Relaxed structures: I4/mmm TaNi2(112) on Fm-3m CaTe(100)

1 cell of TaNi2(112) on 1 of CaTe(100), with [11-1] along [011]; the film is strained by +1.4% and +0.2% in the plane and −0.2% along its normal. The learned potential PET-MAD placed the film on the substrate, for up to three pairs of terminations. DFT then relaxed up to 6 Å on each side of the interface, with the rest of the substrate held and the rest of the film rigid, and the same atoms of each slab alone.

The interface (6 Ca, 12 Ni, 6 Ta and 6 Te atoms), relaxed in r2SCAN+rVV10:
30
Lattice="4.497 0 0 0 4.497 0 0 0 43.2" pbc="T T F"
Te 0.003 4.496 7.367
Ca 2.253 2.248 7.531
Ca 0.007 0.003 10.572
Te 2.251 2.25 10.624
Te 0 0 13.777
Ca 2.248 2.248 13.777
Ca 0 0 16.957
Te 2.248 2.248 16.957
Te 4.482 0.019 20.137
Ca 2.227 2.266 20.091
Te 2.296 2.292 23.25
Ca 0.069 0.081 23.343
Ni 2.425 0.412 25.389
Ta 1.27 2.589 25.956
Ni 0.184 0.318 26.531
Ni 3.5 2.572 27.084
Ta 2.409 0.319 27.808
Ni 1.239 2.562 28.402
Ni 0.152 0.312 29.114
Ta 3.49 2.562 29.699
Ni 2.391 0.315 30.403
Ni 1.22 2.562 30.965
Ta 0.114 0.314 31.636
Ni 3.448 2.565 32.215
Ni 2.379 0.315 32.984
Ta 1.175 2.562 33.52
Ni 0.124 0.315 34.321
Ni 3.374 2.566 34.759
Ta 2.337 0.315 35.41
Ni 1.063 2.567 35.859

The strained slab of I4/mmm TaNi2(112) alone (12 Ni and 6 Ta atoms), relaxed in r2SCAN+rVV10:
18
Lattice="4.497 0 0 0 4.497 0 0 0 24" pbc="T T F"
Ni 2.489 0.334 6.82
Ta 1.205 2.582 7.236
Ni 0.203 0.334 7.923
Ni 3.432 2.582 8.341
Ta 2.379 0.333 9.15
Ni 1.168 2.58 9.654
Ni 0.124 0.332 10.468
Ta 3.45 2.582 11.018
Ni 2.363 0.335 11.735
Ni 1.186 2.583 12.288
Ta 0.08 0.336 12.96
Ni 3.413 2.587 13.538
Ni 2.345 0.336 14.308
Ta 1.14 2.584 14.843
Ni 0.089 0.337 15.644
Ni 3.339 2.587 16.082
Ta 2.302 0.336 16.733
Ni 1.028 2.589 17.182

The interface (6 Ca, 12 Ni, 6 Ta and 6 Te atoms), relaxed in r2SCAN+rVV10:
30
Lattice="4.497 0 0 0 4.497 0 0 0 43.2" pbc="T T F"
Te 0.003 4.496 7.504
Ca 2.253 2.248 7.669
Ca 0.007 0.003 10.709
Te 2.251 2.25 10.761
Te 0 0 13.915
Ca 2.248 2.248 13.915
Ca 0 0 17.095
Te 2.248 2.248 17.095
Ca 2.235 2.25 20.214
Te 4.479 0.001 20.28
Te 2.142 2.253 23.362
Ca 4.495 0.006 23.519
Ni 3.736 2.259 25.31
Ni 2.548 0.013 25.777
Ta 1.474 2.261 26.369
Ni 0.246 0.012 26.71
Ni 3.769 2.26 27.708
Ta 2.538 0.012 28.181
Ni 1.482 2.26 28.911
Ni 0.27 0.012 29.418
Ta 3.68 2.26 30.17
Ni 2.534 0.013 30.767
Ni 1.404 2.26 31.454
Ta 0.267 0.011 32.042
Ni 3.64 2.26 32.694
Ni 2.496 0.011 33.327
Ta 1.357 2.259 34.017
Ni 0.232 0.013 34.663
Ni 3.515 2.263 35.225
Ta 2.491 0.012 35.725

The strained slab of I4/mmm TaNi2(112) alone (12 Ni and 6 Ta atoms), relaxed in r2SCAN+rVV10:
18
Lattice="4.497 0 0 0 4.497 0 0 0 24" pbc="T T F"
Ni 3.691 2.27 6.812
Ni 2.562 0.018 7.219
Ta 1.433 2.263 7.855
Ni 0.238 0.015 8.192
Ni 3.733 2.261 9.18
Ta 2.502 0.014 9.629
Ni 1.444 2.261 10.374
Ni 0.232 0.014 10.868
Ta 3.645 2.264 11.637
Ni 2.496 0.018 12.227
Ni 1.367 2.265 12.914
Ta 0.229 0.015 13.502
Ni 3.603 2.264 14.154
Ni 2.459 0.015 14.787
Ta 1.319 2.263 15.477
Ni 0.194 0.017 16.123
Ni 3.478 2.267 16.685
Ta 2.454 0.016 17.185

The interface (6 Ca, 12 Ni, 6 Ta and 6 Te atoms), relaxed in r2SCAN+rVV10:
30
Lattice="4.497 0 0 0 4.497 0 0 0 43.2" pbc="T T F"
Te 0.003 4.496 7.147
Ca 2.253 2.248 7.312
Ca 0.007 0.003 10.353
Te 2.251 2.25 10.405
Te 0 0 13.558
Ca 2.248 2.248 13.558
Ca 0 0 16.738
Te 2.248 2.248 16.738
Ca 2.252 2.253 19.824
Te 0.004 0.005 19.985
Te 2.258 2.262 22.918
Ca 4.484 0.014 23.519
Ta 2.111 2.265 25.655
Ni 1.127 0.017 26.234
Ni 4.373 2.267 26.728
Ta 3.313 0.02 27.397
Ni 2.165 2.272 28.136
Ni 1.025 0.024 28.734
Ta 4.396 2.271 29.384
Ni 3.25 0.023 29.943
Ni 2.152 2.272 30.691
Ta 0.992 0.024 31.251
Ni 4.383 2.276 31.994
Ni 3.179 0.026 32.521
Ta 2.11 2.271 33.24
Ni 0.896 0.024 33.69
Ni 4.389 2.272 34.655
Ta 3.193 0.018 35.031
Ni 2.07 2.26 35.67
Ni 0.925 0.001 36.077

The strained slab of I4/mmm TaNi2(112) alone (12 Ni and 6 Ta atoms), relaxed in r2SCAN+rVV10:
18
Lattice="4.497 0 0 0 4.497 0 0 0 24" pbc="T T F"
Ta 2.161 2.274 6.819
Ni 1.135 0.025 7.28
Ni 4.423 2.274 7.891
Ta 3.286 0.026 8.494
Ni 2.157 2.275 9.212
Ni 1.007 0.027 9.794
Ta 4.394 2.277 10.502
Ni 3.236 0.028 11.03
Ni 2.146 2.278 11.772
Ta 0.988 0.03 12.345
Ni 4.38 2.283 13.088
Ni 3.176 0.033 13.616
Ta 2.107 2.277 14.335
Ni 0.893 0.031 14.785
Ni 4.386 2.279 15.75
Ta 3.189 0.025 16.126
Ni 2.066 2.267 16.765
Ni 0.922 0.008 17.172
